Relaxed crystal structures

EuAuBi (P63mc), relaxed in r2SCAN:
{"group": "P6_3mc", "cell": {"a": 4.845, "c": 8.248}, "sites": [["Eu", "2a", 0, 0, 0], ["Au", "2b", "1/3", "2/3", 0.2029], ["Bi", "2b", "1/3", "2/3", 0.77]]}

CaAuBi (P63mc), relaxed in r2SCAN:
{"group": "P6_3mc", "cell": {"a": 4.806, "c": 7.854}, "sites": [["Ca", "2a", 0, 0, 0], ["Au", "2b", "1/3", "2/3", 0.1728], ["Bi", "2b", "1/3", "2/3", 0.7775]]}

YbAuSb (P63mc), relaxed in r2SCAN:
{"group": "P6_3mc", "cell": {"a": 4.67, "c": 7.652}, "sites": [["Yb", "2a", 0, 0, 0], ["Au", "2b", "1/3", "2/3", 0.1857], ["Sb", "2b", "1/3", "2/3", 0.7774]]}

NaAuSb (P63mc), relaxed in r2SCAN:
{"group": "P6_3mc", "cell": {"a": 4.681, "c": 7.225}, "sites": [["Na", "2a", 0, 0, 0], ["Au", "2b", "1/3", "2/3", 0.1866], ["Sb", "2b", "1/3", "2/3", 0.7793]]}

NaAuTe (P63/mmc), no spin, relaxed in r2SCAN:
{"group": "P6_3/mmc", "cell": {"a": 4.664, "c": 8.489}, "sites": [["Na", "2a", 0, 0, 0], ["Au", "2c", "1/3", "2/3", 0.25], ["Te", "2d", "1/3", "2/3", 0.75]]}

MgAuAs (P63mc), relaxed in r2SCAN:
{"group": "P6_3mc", "cell": {"a": 4.284, "c": 7.364}, "sites": [["Mg", "2a", 0, 0, 0], ["As", "2b", "1/3", "2/3", 0.822], ["Au", "2b", "1/3", "2/3", 0.177]]}

LiAuTe (P63mc), no spin, relaxed in r2SCAN:
{"group": "P6_3mc", "cell": {"a": 4.531, "c": 7.542}, "sites": [["Li", "2a", 0, 0, 0], ["Au", "2b", "1/3", "2/3", 0.1197], ["Te", "2b", "1/3", "2/3", 0.7547]]}

YbAuBi (P63mc), relaxed in r2SCAN:
{"group": "P6_3mc", "cell": {"a": 4.79, "c": 7.831}, "sites": [["Yb", "2a", 0, 0, 0], ["Au", "2b", "1/3", "2/3", 0.164], ["Bi", "2b", "1/3", "2/3", 0.7746]]}

YbAuBi (F-43m), no spin, relaxed in r2SCAN:
{"group": "F-43m", "cell": {"a": 6.875}, "sites": [["Yb", "4a", 0, 0, 0], ["Bi", "4b", 0.5, 0.5, 0.5], ["Au", "4c", 0.25, 0.25, 0.25]]}

GdAuSn (P63mc), relaxed in r2SCAN:
{"group": "P6_3mc", "cell": {"a": 4.697, "c": 7.517}, "sites": [["Gd", "2a", 0, 0, 0], ["Au", "2b", "1/3", "2/3", 0.1765], ["Sn", "2b", "1/3", "2/3", 0.7759]]}

LaAuPb (P63mc), no spin, relaxed in r2SCAN:
{"group": "P6_3mc", "cell": {"a": 4.876, "c": 7.964}, "sites": [["La", "2a", 0, 0, 0], ["Au", "2b", "1/3", "2/3", 0.1805], ["Pb", "2b", "1/3", "2/3", 0.7774]]}

LaAuPb (P63mc), relaxed in r2SCAN:
{"group": "P6_3mc", "cell": {"a": 4.876, "c": 7.964}, "sites": [["La", "2a", 0, 0, 0], ["Au", "2b", "1/3", "2/3", 0.1805], ["Pb", "2b", "1/3", "2/3", 0.7774]]}
